Relaxed point defects in CaZnOS (P63mc)

Each is one defect in a periodic cell, named by the atoms that it adds and removes. Nearby atoms may have rearranged, and its site needn't be the most stable one. Unless it was free, the lattice is the bulk crystal's, which may come from another functional.

Ag in place of one Zn atom (AgCa14O14S14Zn13, charge +1, atomic moments summing to 1.6 μB), relaxed in r2SCAN:
56
Lattice="-7.5003 -6.4954 0 -9.3753 3.2477 0 0 0 -11.3339" pbc="T T T"
O -7.501 -6.472 -10.748
O -5.613 -3.23 -10.658
O -3.757 0.01 -10.654
O -13.123 -3.243 -10.639
O -9.392 -3.221 -10.645
O -11.258 0.008 -10.646
O -7.49 -0.011 -10.638
Zn -9.41 -3.185 -8.754
Zn -5.588 -3.216 -8.769
Zn -11.256 -0.027 -8.755
Zn -3.769 0.026 -8.764
Zn -13.107 -3.23 -8.747
Zn -7.468 -0.058 -8.746
Ag -9.37 3.234 -8.635
S -11.24 -4.324 -7.812
S -7.51 -4.198 -7.832
S -13.137 -1.086 -7.811
S -5.588 -1.099 -7.79
S -1.975 -1.138 -7.798
S -9.382 -1.047 -7.801
S -7.389 2.076 -7.787
Ca -9.379 -5.414 -5.661
Ca -15.005 -2.175 -5.678
Ca -11.254 -2.169 -5.662
Ca -9.376 1.068 -5.652
Ca -7.512 -2.157 -5.639
Ca -3.771 -2.192 -5.6
Ca -5.609 1.072 -5.618
O -9.383 -3.253 -4.967
O -5.655 -3.272 -4.957
O -13.132 -3.243 -4.967
O -11.247 -0.009 -4.963
O -7.5 0.002 -4.956
O -3.732 -0.013 -4.959
O -9.378 3.241 -4.985
Zn -7.5 -6.495 -3.082
Zn -9.391 -3.251 -3.067
Zn -5.644 -3.265 -3.055
Zn -13.127 -3.231 -3.068
Zn -11.24 -0.01 -3.064
Zn -7.498 0.003 -3.057
Zn -3.743 -0.001 -3.057
S -7.513 -2.166 -2.154
S -3.757 -2.177 -2.169
S -5.624 1.086 -2.159
S -9.37 -5.416 -2.148
S -15.012 -2.179 -2.134
S -11.256 -2.168 -2.148
S -9.378 1.088 -2.142
Ca -5.62 -1.075 -0.058
Ca -1.913 -1.094 -0.055
Ca -11.251 -4.317 -0.034
Ca -7.506 -4.268 -0.032
Ca -13.124 -1.083 -0.038
Ca -9.379 -1.068 -0.034
Ca -7.463 2.144 -0.033

Ag in place of one Zn atom (AgCa14O14S14Zn13, charge +3), loosely relaxed in r2SCAN:
56
Lattice="-7.5003 -6.4954 0 -9.3753 3.2477 0 0 0 -11.3339" pbc="T T T"
O -13.073 -3.309 -10.661
O -5.67 -3.286 -10.68
O -11.285 -0.015 -10.682
O -7.466 -0.009 -10.682
O -9.377 -3.094 -10.647
O -2.898 0.297 -10.384
O -1.408 0.462 -10.343
Zn -13.08 -3.219 -8.772
Zn -9.356 -3.173 -8.756
Zn -5.569 -3.189 -8.785
Zn -11.23 -0.098 -8.799
Zn -7.501 0.008 -8.78
Ag -0.123 -0.032 -8.624
Zn -3.572 0.052 -8.508
S -5.525 -1.004 -7.952
S -7.448 -4.204 -7.854
S -7.49 2.179 -7.882
S -11.225 -4.277 -7.788
S -13.139 -1.09 -7.846
S -9.335 -1.049 -7.804
S -1.904 -1.303 -7.707
Ca -14.998 -2.196 -5.712
Ca -5.6 1.066 -5.664
Ca -9.359 -5.426 -5.619
Ca -11.263 -2.197 -5.638
Ca -7.493 -2.182 -5.647
Ca -3.77 -2.241 -5.574
Ca -9.36 1.02 -5.596
O -13.153 -3.278 -4.954
O -9.368 -3.258 -4.987
O -5.652 -3.313 -4.951
O -7.446 -0.022 -4.957
O -3.739 -0.041 -4.999
O -9.352 3.216 -5.009
O -11.247 -0.043 -4.944
Zn -13.165 -3.269 -3.068
Zn -9.415 -3.261 -3.101
Zn -5.688 -3.347 -3.065
Zn -16.854 -3.249 -3.123
Zn -11.232 -0.048 -3.065
Zn -7.429 -0.029 -3.072
Zn -3.714 -0.039 -3.112
S -9.361 -5.44 -2.197
S -11.276 -2.192 -2.161
S -7.53 -2.201 -2.161
S -3.8 -2.214 -2.18
S -9.33 1.076 -2.164
S -5.55 1.024 -2.106
S -15.045 -2.231 -2.046
Ca -1.918 -1.311 -0.363
Ca -5.776 -1.227 -0.151
Ca -11.139 -4.193 -0.092
Ca -9.386 -1.022 -0.088
Ca -7.283 2.05 -0.149
Ca -7.622 -4.246 -0.018
Ca -13.159 -1.136 -0.037

Ag in place of one Zn atom (AgCa14O14S14Zn13, charge +2, atomic moments summing to 0.8 μB), relaxed in r2SCAN:
56
Lattice="-7.5003 -6.4954 0 -9.3753 3.2477 0 0 0 -11.3339" pbc="T T T"
O -7.497 -6.469 -10.729
O -5.611 -3.225 -10.658
O -3.753 0.017 -10.656
O -13.119 -3.239 -10.641
O -9.392 -3.216 -10.638
O -11.256 0.012 -10.641
O -7.486 -0.009 -10.639
Zn -13.099 -3.225 -8.757
Zn -9.408 -3.176 -8.754
Zn -5.58 -3.207 -8.775
Zn -7.458 -0.054 -8.754
Zn -11.252 -0.023 -8.755
Zn -3.765 0.045 -8.773
Ag -9.372 3.23 -8.621
S -11.243 -4.317 -7.809
S -7.51 -4.197 -7.839
S -13.137 -1.084 -7.814
S -5.579 -1.093 -7.794
S -1.973 -1.127 -7.806
S -9.377 -1.039 -7.801
S -7.389 2.082 -7.8
Ca -9.383 -5.418 -5.659
Ca -15.007 -2.181 -5.679
Ca -11.258 -2.175 -5.658
Ca -7.515 -2.161 -5.638
Ca -3.776 -2.202 -5.599
Ca -9.378 1.062 -5.648
Ca -5.611 1.066 -5.614
O -9.384 -3.258 -4.967
O -5.659 -3.28 -4.958
O -13.136 -3.249 -4.966
O -11.248 -0.014 -4.964
O -7.502 -0.002 -4.956
O -3.735 -0.021 -4.959
O -9.38 3.237 -4.989
Zn -9.388 -3.256 -3.073
Zn -5.656 -3.281 -3.063
Zn -13.135 -3.237 -3.073
Zn -11.241 -0.016 -3.072
Zn -7.506 -0.003 -3.063
Zn -3.75 -0.014 -3.065
Zn -0.003 -0.002 -3.092
S -11.255 -2.17 -2.153
S -7.511 -2.167 -2.153
S -3.762 -2.184 -2.174
S -5.625 1.084 -2.164
S -9.371 -5.418 -2.15
S -15.016 -2.184 -2.131
S -9.378 1.091 -2.142
Ca -11.247 -4.311 -0.027
Ca -7.506 -4.262 -0.013
Ca -13.121 -1.077 -0.028
Ca -9.378 -1.062 -0.023
Ca -5.615 -1.069 -0.05
Ca -1.91 -1.09 -0.042
Ca -7.46 2.149 -0.02

Ag in place of one Zn atom (AgCa28O28S28Zn27, charge -1), relaxed in r2SCAN:
112
Lattice="0 12.9908 0 5.6252 3.2477 11.3339 13.1255 -3.2477 0" pbc="T T T"
Ca 9.384 -1.086 0.001
Ca 3.744 2.162 0.005
Ca 9.37 5.414 0.001
Ca 13.122 5.419 0.005
Ca 7.496 8.661 0.006
O 13.127 9.742 0.428
O 3.768 0.002 0.703
O 7.506 -0.001 0.698
O 11.245 0.013 0.7
O 5.628 3.243 0.701
O 9.366 3.247 0.699
O 13.126 3.248 0.701
O 1.885 3.261 0.704
O 3.757 6.49 0.698
O 7.492 6.493 0.708
O 11.241 6.482 0.707
O 1.877 9.729 0.704
O 5.618 9.745 0.702
O 9.36 9.748 0.706
Zn 7.518 -0.014 2.602
Zn 11.283 0.009 2.603
Zn 5.624 3.232 2.604
Zn 1.865 3.262 2.609
Zn 9.368 3.252 2.603
Zn 13.132 3.256 2.605
Zn 3.762 6.49 2.601
Zn 7.489 6.491 2.612
Zn 11.226 6.507 2.61
Zn 5.615 9.741 2.606
Zn 9.378 9.727 2.61
Ag 13.123 9.742 2.648
Zn 1.886 9.754 2.608
Zn 3.758 12.968 2.608
S 3.753 2.164 3.517
S 7.499 2.153 3.522
S 11.239 2.194 3.519
S 1.891 5.442 3.526
S 5.625 5.392 3.528
S 9.347 5.393 3.53
S 13.121 5.419 3.516
S 3.763 8.637 3.524
S 7.471 8.655 3.525
S 5.661 11.905 3.526
S 9.393 11.91 3.514
S 13.133 -0.928 3.616
S 11.115 8.583 3.62
S 2.012 11.833 3.613
Ca 9.379 1.074 5.65
Ca 11.252 4.332 5.648
Ca 14.997 4.334 5.647
Ca 13.125 7.593 5.609
Ca 7.505 10.826 5.649
Ca 11.263 10.818 5.608
Ca 14.985 10.815 5.605
Ca 5.617 1.078 5.668
Ca 13.124 1.077 5.679
Ca 3.745 4.324 5.669
Ca 7.505 4.326 5.67
Ca 5.619 7.582 5.65
Ca 9.379 7.582 5.682
Ca 3.744 10.825 5.678
O 11.238 -0.009 6.374
O 15.006 -0.014 6.372
O 5.628 3.245 6.375
O 9.385 3.238 6.365
O 13.126 3.257 6.371
O 3.746 6.499 6.364
O 7.487 6.496 6.366
O 11.262 6.486 6.375
O 14.986 6.487 6.375
O 5.635 9.741 6.374
O 13.123 9.742 6.371
O 9.376 9.76 6.377
O 3.741 12.998 6.372
O 7.503 12.988 6.365
Zn 14.999 -0.012 8.27
Zn 5.628 3.244 8.284
Zn 9.389 3.244 8.266
Zn 16.864 3.246 8.265
Zn 13.13 3.255 8.271
Zn 7.495 6.496 8.268
Zn 11.257 6.502 8.272
Zn 14.993 6.499 8.271
Zn 5.631 9.743 8.275
Zn 16.859 9.745 8.27
Zn 9.386 9.755 8.274
Zn 13.127 9.75 8.266
Zn 7.494 12.987 8.268
Zn 11.243 12.986 8.271
S 13.121 1.082 9.188
S 16.861 1.088 9.167
S 7.521 4.336 9.164
S 11.256 4.333 9.198
S 14.998 4.335 9.2
S 5.618 7.578 9.19
S 9.376 7.582 9.189
S 13.125 7.584 9.21
S 16.871 7.575 9.193
S 7.504 10.824 9.2
S 11.254 10.828 9.214
S 14.993 10.822 9.213
S 5.619 14.054 9.17
S 9.373 14.069 9.193
Ca 11.255 2.164 11.329
Ca 5.627 5.402 11.327
Ca 13.125 5.407 11.327
Ca 16.872 5.418 11.332
Ca 7.502 8.663 11.329
Ca 11.25 8.655 11.328
Ca 9.372 11.906 11.332
Ca 16.883 11.913 11.332
Ca 7.493 15.159 11.331

Ag in place of one Zn atom (AgCa28O28S28Zn27, atomic moments summing to 0.8 μB), loosely relaxed in r2SCAN:
112
Lattice="0 12.9908 0 5.6252 3.2477 11.3339 13.1255 -3.2477 0" pbc="T T T"
Ca 9.383 5.435 0
Ca 7.516 8.669 0.002
O 13.18 9.782 0.475
O 3.774 0.007 0.692
O 7.516 0.007 0.7
O 11.246 0.028 0.691
O 1.891 3.264 0.685
O 5.63 3.25 0.699
O 9.374 3.27 0.701
O 13.131 3.258 0.697
O 3.767 6.487 0.699
O 7.503 6.505 0.706
O 11.263 6.525 0.705
O 1.898 9.732 0.692
O 9.404 9.747 0.706
O 5.639 9.752 0.701
Zn 7.517 -0.005 2.599
Zn 11.243 0.044 2.59
Zn 1.871 3.244 2.584
Zn 5.625 3.237 2.601
Zn 9.377 3.261 2.602
Zn 13.138 3.259 2.599
Zn 3.773 6.471 2.6
Zn 7.499 6.496 2.608
Zn 11.257 6.499 2.604
Zn 1.917 9.725 2.591
Zn 5.635 9.744 2.602
Zn 9.384 9.744 2.606
Ag 12.999 9.681 2.606
Zn 3.753 12.971 2.59
S 13.1 -0.988 3.535
S 3.742 2.156 3.513
S 7.503 2.163 3.52
S 11.248 2.197 3.523
S 1.878 5.41 3.517
S 5.637 5.396 3.529
S 9.375 5.423 3.529
S 13.137 5.424 3.513
S 3.779 8.63 3.519
S 7.504 8.661 3.525
S 1.953 11.839 3.548
S 5.639 11.908 3.52
S 9.389 11.913 3.52
S 11.127 8.592 3.671
Ca 14.999 4.337 5.649
Ca 14.994 10.823 5.614
Ca 5.62 1.079 5.663
Ca 9.373 1.085 5.657
Ca 13.12 1.096 5.673
Ca 3.748 4.331 5.667
Ca 7.502 4.329 5.674
Ca 11.256 4.34 5.657
Ca 5.623 7.583 5.654
Ca 9.367 7.581 5.734
Ca 13.131 7.583 5.656
Ca 3.752 10.822 5.663
Ca 7.498 10.831 5.652
Ca 11.248 10.833 5.661
O 11.246 0.007 6.371
O 14.994 -0.007 6.354
O 5.624 3.244 6.363
O 9.387 3.248 6.361
O 13.13 3.262 6.369
O 3.747 6.504 6.359
O 7.481 6.494 6.372
O 11.262 6.491 6.383
O 15.004 6.493 6.371
O 5.632 9.746 6.37
O 9.365 9.767 6.383
O 13.13 9.753 6.365
O 3.738 12.994 6.357
O 7.5 12.992 6.366
Zn 15.001 0.006 8.255
Zn 5.633 3.25 8.27
Zn 9.396 3.252 8.263
Zn 13.138 3.265 8.27
Zn 16.871 3.269 8.259
Zn 7.492 6.496 8.273
Zn 11.262 6.505 8.28
Zn 15.005 6.508 8.269
Zn 16.865 9.748 8.256
Zn 5.633 9.758 8.27
Zn 9.382 9.763 8.28
Zn 13.139 9.758 8.265
Zn 7.499 12.988 8.267
Zn 11.254 12.997 8.271
S 13.134 1.091 9.184
S 16.874 1.098 9.162
S 7.518 4.336 9.159
S 11.262 4.338 9.196
S 15.005 4.344 9.196
S 5.624 7.592 9.187
S 9.377 7.588 9.175
S 13.136 7.593 9.195
S 16.881 7.592 9.19
S 7.503 10.834 9.203
S 11.263 10.835 9.195
S 15.006 10.839 9.196
S 5.625 14.07 9.17
S 9.379 14.078 9.187
Ca 11.27 2.173 11.324
Ca 15.012 2.173 11.325
Ca 9.382 5.417 11.322
Ca 13.132 5.421 11.33
Ca 16.872 5.438 11.323
Ca 5.632 5.455 11.288
Ca 7.51 8.675 11.324
Ca 11.264 8.659 11.319
Ca 5.634 11.923 11.332
Ca 9.397 11.902 11.326
Ca 16.897 11.927 11.273
Ca 7.537 15.151 11.296
